Relaxed structures from a DFT study of the In vacancy at the perfect screw dislocation in InP (F-43m)

They can include metastable forms and reference structures, such as a clean host or a free molecule. Learned potentials proposed many of the starting structures, and made any amorphous part.

The defect in the dipole's cell (In287P288, charge +1), relaxed in r2SCAN:
575
Lattice="22.1075 -20.4519 2.0873 21.4886 20.4519 -2.0897 0 0 16.707" pbc="T T T"
In 31.323 10.628 -1.01
P 14.379 9.78 -0.874
P 28.908 9.799 -0.806
In 16.79 10.634 -0.692
P 16.779 13.199 -0.693
P 19.251 6.38 -0.563
P 26.503 6.412 -0.602
P 21.65 9.805 -0.587
In 24.06 10.674 -0.617
In 26.465 14.101 -0.641
In 21.658 7.249 -0.531
P 24.053 13.232 -0.549
In 19.196 14.039 -0.548
In 19.28 3.828 -0.392
P 19.173 16.596 -0.395
In 21.58 17.467 -0.341
In 42.338 0.418 0.002
P 21.472 20.012 -0.041
In 6.019 0.496 0.112
In 35.266 0.458 0.207
In 31.306 0.671 0.248
P 26.77 -3.792 0.395
In 14.698 -3.073 0.414
P 5.917 3.036 0.42
In 29.182 -2.906 0.493
In 37.443 3.821 0.541
P 12.348 -4.05 0.743
In 8.326 3.852 0.677
P 31.635 -7.18 0.823
In 12.284 -6.569 0.827
P 35.04 2.954 0.816
P 8.329 6.42 0.774
In 32.546 7.28 0.993
P 10.746 9.791 0.986
In 34.022 -6.287 1.131
In 10.745 7.223 1.111
P 32.553 9.828 1.066
P 9.839 -7.264 1.191
P 33.996 -3.669 1.158
In 13.165 10.618 1.189
P 30.108 6.544 1.286
In 27.701 10.688 1.312
P 13.231 2.898 1.37
In 30.084 4.028 1.382
P 15.608 6.363 1.383
P 18.009 9.779 1.414
P 27.702 13.252 1.409
In 15.582 13.997 1.413
P 11.155 -0.613 1.526
In 18.021 7.219 1.501
In 25.287 7.278 1.489
P 25.285 9.834 1.459
In 20.422 10.638 1.497
P 20.41 13.196 1.54
P 4.946 -3.792 1.643
In 36.453 -3.031 1.564
In 7.343 -2.882 1.57
In 15.625 3.8 1.567
P 22.879 6.406 1.565
In 22.821 14.062 1.555
P 20.498 2.971 1.73
P 27.735 3.029 1.664
In 22.896 3.852 1.723
P 22.787 16.616 1.73
In 13.465 0.389 2.003
In 27.754 0.471 2.025
P 18.204 -0.458 2.111
P 25.378 -0.408 2.077
In 2.371 0.45 2.081
In 20.594 0.428 2.061
In 38.81 0.417 2.124
P 36.427 -0.518 2.171
P 7.234 -0.361 2.177
P 20.811 -17.487 2.426
In 23.214 -16.602 2.424
P 23.108 -3.83 2.381
In 18.28 -3.008 2.384
In 25.509 -2.95 2.429
P 15.884 -3.887 2.53
In 4.718 3.871 2.528
P 23.183 -14.046 2.571
In 18.356 -13.234 2.632
In 25.592 -13.176 2.645
In 20.747 -9.813 2.619
P 20.732 -7.256 2.559
In 23.139 -6.385 2.558
P 38.692 2.946 2.557
P 18.338 -10.68 2.682
P 25.59 -10.614 2.666
P 28.004 -7.175 2.702
In 15.896 -6.441 2.672
P 30.463 -3.742 2.675
In 11.04 -3.02 2.704
P 15.94 -14.084 2.757
In 27.998 -9.737 2.801
P 9.549 3.123 2.837
In 13.494 -9.843 2.909
P 13.493 -7.292 2.934
In 30.422 -6.322 2.876
In 33.793 3.86 2.96
P 33.791 6.407 3.023
In 9.482 0.587 3.091
P 35.274 -7.271 3.198
In 31.304 0.641 3.152
In 31.334 10.692 3.193
In 8.631 -6.337 3.325
P 11.979 6.352 3.251
P 14.372 9.778 3.33
In 32.86 -3.003 3.373
P 31.354 3.173 3.416
In 11.985 3.779 3.383
In 14.387 7.213 3.444
In 28.883 7.349 3.401
P 28.905 9.89 3.407
P 8.666 -3.762 3.521
In 16.795 10.6 3.499
P 16.792 13.154 3.513
In 26.466 14.081 3.535
P 37.695 -3.903 3.623
P 19.241 6.37 3.613
P 26.494 6.449 3.587
In 21.652 7.24 3.646
P 21.645 9.798 3.587
In 24.058 10.664 3.561
P 24.05 13.221 3.624
In 19.199 14.028 3.64
P 16.852 2.936 3.709
In 26.496 3.898 3.72
In 3.704 -2.958 3.778
In 40.093 -3.02 3.809
P 24.109 3.009 3.836
In 19.262 3.812 3.789
P 19.176 16.582 3.807
In 21.575 17.466 3.851
P 40.049 -0.475 4.147
P 29.082 -0.329 4.134
In 16.904 0.398 4.138
In 24.188 0.466 4.136
P 3.522 -0.423 4.166
P 21.816 -0.437 4.161
In 42.429 0.419 4.188
P 21.471 20.009 4.194
P 14.466 -0.477 4.253
In 5.898 0.447 4.252
In 35.341 0.436 4.295
In 21.895 -2.985 4.449
P 24.424 -17.456 4.495
In 19.608 -16.63 4.546
P 19.498 -3.864 4.48
In 19.524 -6.418 4.645
P 26.746 -3.78 4.56
In 14.638 -3.023 4.593
In 29.143 -2.878 4.634
P 33.037 -0.611 4.575
P 5.937 3.01 4.603
P 19.571 -14.076 4.701
P 26.8 -14.024 4.739
In 21.978 -13.203 4.671
P 21.962 -10.645 4.71
In 24.371 -9.776 4.743
P 17.121 -7.289 4.746
P 24.36 -7.215 4.667
In 37.48 3.802 4.7
In 17.132 -9.841 4.787
In 26.769 -6.343 4.755
In 14.729 -13.247 4.883
In 29.208 -13.173 4.918
P 29.204 -10.616 4.905
P 12.198 -3.769 4.897
P 35.076 2.922 4.913
In 8.32 3.958 4.9
P 14.724 -10.701 4.955
P 31.631 -7.251 4.996
In 12.236 -6.361 5.003
P 8.31 6.492 4.967
In 31.625 -9.811 5.124
In 32.558 7.248 5.156
P 10.744 9.788 5.169
P 32.554 9.803 5.239
In 34.082 -6.564 5.316
P 34.153 -4.041 5.328
In 10.748 7.226 5.289
P 9.837 -7.199 5.385
In 13.164 10.599 5.417
In 30.08 3.964 5.499
P 30.12 6.496 5.457
In 27.685 10.694 5.533
P 13.211 2.835 5.585
P 15.599 6.334 5.569
P 18.011 9.762 5.606
P 25.274 9.832 5.648
P 27.68 13.248 5.61
In 15.582 13.965 5.605
In 36.509 -3.093 5.736
In 7.366 -2.932 5.724
P 22.873 6.407 5.749
In 18.013 7.201 5.685
In 25.278 7.278 5.686
In 20.424 10.63 5.676
P 20.421 13.188 5.723
In 22.831 14.063 5.732
P 4.954 -3.814 5.814
P 27.715 3.054 5.827
In 15.608 3.766 5.759
P 20.498 2.971 5.908
In 22.895 3.854 5.911
P 22.807 16.618 5.907
In 9.456 0.549 6.046
In 27.751 0.512 6.141
P 36.585 -0.566 6.217
P 18.211 -0.467 6.212
In 20.599 0.425 6.21
P 7.116 -0.423 6.305
P 25.395 -0.409 6.256
In 2.374 0.446 6.313
In 38.919 0.382 6.297
In 13.355 0.351 6.438
In 18.271 -3.014 6.545
P 20.817 -17.49 6.606
In 23.215 -16.607 6.602
P 23.106 -3.828 6.568
In 25.506 -2.956 6.609
P 20.731 -7.255 6.744
In 23.137 -6.385 6.741
P 15.876 -3.9 6.664
P 38.693 2.91 6.732
In 4.709 3.868 6.684
P 23.186 -14.051 6.752
In 18.357 -13.235 6.81
In 25.592 -13.181 6.826
P 25.578 -10.624 6.844
In 20.747 -9.812 6.802
In 15.895 -6.454 6.835
P 30.378 -3.822 6.794
P 33.04 -0.664 6.809
P 15.946 -14.099 6.938
P 18.339 -10.68 6.868
P 27.974 -7.215 6.87
In 13.489 -9.849 7.05
In 27.989 -9.775 6.972
P 13.482 -7.296 7.035
In 30.389 -6.386 7.029
P 9.539 2.988 6.969
In 11.043 -3.129 7.141
In 33.833 3.774 7.081
P 33.782 6.333 7.185
In 32.814 -3.193 7.285
P 11.964 6.352 7.429
In 31.331 10.619 7.385
P 35.267 -7.299 7.476
In 8.609 -6.359 7.535
In 31.036 0.629 7.54
P 31.356 3.096 7.535
In 11.937 3.784 7.538
P 14.384 9.751 7.527
P 11.15 -0.612 7.618
In 14.384 7.19 7.63
In 28.913 7.261 7.602
P 28.906 9.816 7.595
P 8.615 -3.799 7.744
In 16.799 10.599 7.688
In 24.055 10.675 7.746
P 16.797 13.155 7.71
In 26.463 14.102 7.727
P 37.689 -3.946 7.825
P 19.247 6.381 7.797
P 26.499 6.428 7.775
In 21.654 7.25 7.828
P 21.646 9.805 7.771
P 24.051 13.232 7.81
In 19.205 14.024 7.819
P 16.88 2.943 7.894
In 26.507 3.88 7.927
In 40.069 -3.028 8.001
In 3.723 -2.946 7.95
P 24.116 2.996 8.021
In 19.277 3.829 7.968
P 19.181 16.576 7.986
In 21.58 17.456 8.024
P 21.804 -0.43 8.344
P 28.94 -0.434 8.332
In 35.267 0.251 8.259
In 17.101 0.413 8.309
In 24.205 0.453 8.338
P 14.772 -0.53 8.404
P 39.971 -0.498 8.41
P 3.623 -0.407 8.356
In 42.351 0.402 8.403
P 21.482 20 8.35
In 6.023 0.493 8.472
In 21.88 -2.981 8.63
P 24.412 -17.456 8.683
In 19.599 -16.642 8.728
P 19.479 -3.861 8.656
P 26.727 -3.807 8.737
In 21.971 -13.215 8.848
P 24.35 -7.231 8.846
In 19.508 -6.419 8.825
In 14.698 -3.073 8.773
In 29.148 -2.994 8.829
P 5.918 3.034 8.779
P 19.564 -14.089 8.878
P 26.8 -14.025 8.921
P 21.956 -10.658 8.889
In 24.364 -9.789 8.924
P 17.099 -7.291 8.928
In 26.757 -6.368 8.932
In 37.407 3.723 8.862
In 17.11 -9.851 8.967
In 8.326 3.854 9.034
In 14.71 -13.261 9.054
In 29.202 -13.154 9.13
P 14.693 -10.7 9.13
P 29.204 -10.6 9.094
P 12.348 -4.051 9.103
P 35.013 2.756 9.053
P 8.329 6.424 9.133
P 31.613 -7.231 9.169
In 12.285 -6.57 9.193
In 31.63 -9.796 9.305
P 10.744 9.801 9.349
In 32.586 7.135 9.362
P 32.559 9.713 9.428
In 34.008 -6.369 9.496
P 34.002 -3.788 9.481
In 10.745 7.231 9.471
P 9.842 -7.27 9.564
P 30.156 6.352 9.649
In 13.157 10.644 9.569
P 13.229 2.898 9.729
In 30.149 3.791 9.743
In 27.695 10.686 9.701
In 36.456 -2.99 9.843
P 15.609 6.357 9.756
P 18.014 9.77 9.795
P 25.279 9.833 9.823
P 27.699 13.249 9.779
In 15.573 14.035 9.774
In 7.344 -2.88 9.93
P 11.153 -0.613 9.882
In 15.623 3.795 9.929
P 22.872 6.403 9.925
In 18.021 7.213 9.868
In 25.276 7.278 9.863
In 20.424 10.634 9.86
P 20.416 13.19 9.907
In 22.823 14.06 9.916
P 4.947 -3.791 10.004
P 27.739 3.002 10.02
P 20.494 2.964 10.087
In 22.892 3.849 10.09
P 22.793 16.612 10.092
P 25.444 -0.417 10.449
In 38.51 0.278 10.448
In 13.461 0.389 10.36
In 20.596 0.42 10.42
P 36.097 -0.593 10.49
P 18.204 -0.467 10.466
P 7.241 -0.358 10.536
In 2.374 0.449 10.452
In 27.835 0.48 10.462
P 23.104 -3.838 10.74
In 18.278 -3.019 10.741
P 20.787 -17.502 10.8
In 23.192 -16.612 10.789
In 25.508 -2.966 10.797
P 23.171 -14.057 10.935
P 20.723 -7.273 10.916
In 23.13 -6.396 10.918
P 15.88 -3.903 10.887
P 38.588 2.841 10.921
In 4.718 3.878 10.884
In 18.325 -13.276 10.983
In 25.581 -13.187 11.004
P 18.321 -10.715 11.038
P 25.577 -10.627 11.024
In 20.73 -9.833 10.976
In 15.887 -6.461 11.031
P 30.377 -3.793 10.996
P 15.914 -14.164 11.099
P 27.98 -7.195 11.053
In 11.037 -3.021 11.061
In 27.985 -9.753 11.153
In 30.399 -6.354 11.211
P 9.554 3.13 11.192
In 13.481 -9.888 11.269
P 13.485 -7.33 11.293
In 33.799 3.531 11.307
In 32.717 -2.737 11.429
In 9.488 0.593 11.448
P 33.791 6.149 11.394
In 31.335 10.639 11.533
P 35.262 -7.239 11.589
P 11.982 6.366 11.609
In 8.629 -6.341 11.689
P 31.411 2.661 11.706
In 11.988 3.79 11.74
In 28.925 7.237 11.747
P 14.372 9.803 11.696
In 14.386 7.232 11.806
P 28.918 9.801 11.752
P 8.665 -3.766 11.88
In 31.625 0.025 11.871
P 26.503 6.423 11.939
P 21.645 9.794 11.947
In 16.792 10.631 11.861
In 24.053 10.665 11.92
P 16.782 13.191 11.876
In 26.461 14.09 11.893
P 37.659 -3.863 11.962
P 19.24 6.361 11.974
In 21.646 7.237 12.004
P 24.051 13.221 11.983
In 19.197 14.038 11.995
In 3.705 -2.954 12.136
P 16.851 2.926 12.065
In 19.259 3.804 12.146
In 26.508 3.874 12.096
In 40.06 -3.024 12.169
P 24.117 2.989 12.188
P 19.168 16.593 12.16
In 21.57 17.469 12.201
P 39.936 -0.47 12.454
P 3.535 -0.42 12.526
P 21.828 -0.45 12.512
In 16.897 0.388 12.491
In 24.211 0.443 12.5
In 42.344 0.407 12.527
P 21.45 20.015 12.514
P 14.459 -0.487 12.606
P 29.133 -0.399 12.55
In 5.908 0.456 12.609
P 19.493 -3.884 12.836
In 21.891 -2.999 12.81
P 24.424 -17.456 12.851
In 19.514 -16.691 12.907
P 26.724 -3.815 12.929
In 14.631 -3.034 12.946
In 21.939 -13.235 13.028
P 24.347 -7.237 13.025
In 19.508 -6.441 13.002
In 29.118 -2.931 13.013
P 5.947 3.021 12.955
P 19.526 -14.127 13.058
P 26.807 -14.015 13.095
P 21.94 -10.674 13.067
In 17.101 -9.89 13.141
In 24.352 -9.796 13.1
P 17.105 -7.329 13.102
In 26.757 -6.369 13.118
In 37.383 3.664 13.084
In 14.686 -13.351 13.228
P 12.193 -3.788 13.249
In 29.215 -13.151 13.274
P 14.697 -10.788 13.309
P 29.218 -10.59 13.258
P 31.631 -7.185 13.347
In 8.329 3.976 13.253
P 8.322 6.513 13.32
In 12.228 -6.383 13.354
In 31.636 -9.757 13.48
P 34.022 -3.725 13.513
P 34.889 2.727 13.539
In 32.551 7.156 13.477
P 10.752 9.833 13.52
In 34.034 -6.318 13.61
P 34.498 0.474 13.623
In 10.758 7.262 13.64
P 32.546 9.729 13.572
P 9.834 -7.242 13.732
In 13.152 10.708 13.74
In 30.164 3.693 13.836
P 30.153 6.286 13.768
P 13.213 2.835 13.937
P 15.603 6.335 13.918
In 27.689 10.677 13.852
P 27.682 13.234 13.949
In 15.554 14.092 13.926
In 36.41 -2.909 13.983
In 18.014 7.208 14.038
In 25.278 7.266 14.029
P 18.014 9.77 13.955
P 25.277 9.822 13.994
In 20.425 10.636 14.03
In 7.367 -2.926 14.076
In 15.61 3.766 14.111
P 22.873 6.398 14.097
P 20.421 13.195 14.074
In 22.83 14.068 14.085
P 4.955 -3.808 14.171
P 27.729 2.987 14.172
P 20.498 2.963 14.257
In 22.897 3.845 14.257
P 22.806 16.623 14.255
In 9.462 0.556 14.399
P 18.205 -0.478 14.559
P 25.418 -0.423 14.612
P 36.327 -0.352 14.613
In 20.592 0.415 14.551
In 27.812 0.458 14.557
In 38.796 0.457 14.556
P 7.124 -0.418 14.66
In 2.36 0.453 14.653
In 13.354 0.351 14.79
In 23.195 -16.612 14.948
P 23.104 -3.843 14.928
In 18.264 -3.025 14.896
P 20.789 -17.498 14.952
P 15.87 -3.916 15.014
In 25.507 -2.963 14.981
In 4.714 3.877 15.03
P 23.183 -14.053 15.101
P 20.719 -7.28 15.099
In 23.127 -6.401 15.098
P 38.684 2.951 15.116
In 18.294 -13.301 15.162
In 25.593 -13.171 15.176
P 18.307 -10.733 15.222
P 25.594 -10.61 15.196
In 20.719 -9.843 15.155
P 28.018 -7.171 15.229
In 15.884 -6.472 15.184
P 30.467 -3.702 15.178
P 15.87 -14.207 15.303
In 28.009 -9.739 15.326
P 9.544 2.996 15.32
In 13.472 -9.887 15.392
P 13.473 -7.327 15.382
In 30.433 -6.284 15.394
In 11.041 -3.13 15.49
P 33.252 -0.229 15.511
In 32.902 -2.852 15.598
In 33.69 3.86 15.609
P 33.761 6.4 15.575
P 35.234 -7.157 15.765
P 11.969 6.362 15.774
In 8.607 -6.363 15.87
In 11.942 3.791 15.887
In 28.917 7.238 15.861
P 11.151 -0.612 15.969
P 31.294 3.073 16.03
In 14.384 7.213 15.963
P 8.614 -3.803 16.089
P 37.618 -3.784 16.115
P 16.884 2.942 16.243
In 40.049 -2.998 16.336
In 3.721 -2.94 16.3
In 26.523 3.861 16.267
P 24.118 2.994 16.361
P 39.924 -0.452 16.661
P 3.617 -0.401 16.695
P 21.783 -0.435 16.686
P 28.994 -0.386 16.682
In 17.103 0.413 16.657
In 24.178 0.448 16.656
P 14.773 -0.531 16.753
P 24.416 -17.449 17.021
P 19.474 -3.864 17.007
In 21.874 -2.984 16.98
In 19.602 -16.626 17.074
P 19.56 -14.078 17.228
In 21.971 -13.207 17.194
P 21.961 -10.652 17.238
P 24.367 -7.222 17.199
In 19.505 -6.42 17.175
P 26.808 -14.014 17.269
In 17.107 -9.85 17.316
In 24.372 -9.78 17.273
P 17.097 -7.291 17.278
In 26.776 -6.349 17.287
In 14.698 -13.252 17.414
P 29.219 -10.577 17.447
In 29.21 -13.136 17.481
P 14.69 -10.692 17.481
In 31.641 -9.757 17.661
